Relaxed surfaces of Pt3Au (R-3m)

Miller indices refer to the conventional cell with roughly a = 2.8 Å, c = 28.4 Å. A slab's termination, or an adsorbate's site, needn't be the most stable one. Unless it was free, the lattice is the bulk crystal's, which may come from another functional.

A (0001) slab with CO added as an adsorbate (Au4COPt12), relaxed in RPBE with the first 8 atoms held:
18
Lattice="5.6748 0 0 -2.8374 4.9145 0 0 0 21.2561" pbc="T T F"
Au 0 0 5.831
Au 2.837 0 5.831
Au -1.419 2.457 5.831
Au 1.419 2.457 5.831
Pt 0 1.638 8.278
Pt 2.837 1.638 8.278
Pt -1.419 4.095 8.278
Pt 1.419 4.095 8.278
Pt 1.432 0.815 10.578
Pt 0.006 3.287 10.578
Pt 2.855 3.284 10.579
Pt 4.314 0.851 10.651
Pt 2.91 0.039 12.842
Pt 1.408 2.448 12.83
Pt 0.025 0.003 13.055
Pt -1.4 2.473 13.056
C -2.024 3.743 14.509
O -1.985 3.767 15.687

A (0001) slab with CO added as an adsorbate (Au4COPt12), relaxed in RPBE with the first 8 atoms held:
18
Lattice="5.6748 0 0 -2.8374 4.9145 0 0 0 21.2561" pbc="T T F"
Au 0 0 5.831
Au 2.837 0 5.831
Au -1.419 2.457 5.831
Au 1.419 2.457 5.831
Pt 0 1.638 8.278
Pt 2.837 1.638 8.278
Pt -1.419 4.095 8.278
Pt 1.419 4.095 8.278
Pt 1.432 0.821 10.601
Pt 4.245 0.821 10.601
Pt 0.001 3.272 10.585
Pt 2.838 3.257 10.601
Pt 2.84 4.906 12.822
Pt 2.84 0.002 12.995
Pt 1.431 2.443 12.995
Pt 4.249 2.443 12.995
C 0.002 3.267 14.33
O 0.001 3.267 15.521

A (0001) slab with CO added as an adsorbate (Au4COPt12), relaxed in RPBE with the first 8 atoms held:
18
Lattice="5.6748 0 0 -2.8374 4.9145 0 0 0 21.2561" pbc="T T F"
Au 0 0 5.831
Au 2.837 0 5.831
Au -1.419 2.457 5.831
Au 1.419 2.457 5.831
Pt 0 1.638 8.278
Pt 2.837 1.638 8.278
Pt -1.419 4.095 8.278
Pt 1.419 4.095 8.278
Pt 1.398 0.805 10.599
Pt 4.277 0.806 10.598
Pt 0.001 3.275 10.556
Pt 2.838 3.299 10.598
Pt 1.421 2.454 12.835
Pt 4.257 2.454 12.835
Pt 0.002 4.913 12.835
Pt -2.836 4.912 13.107
C 2.835 4.91 14.951
O 2.833 4.909 16.107
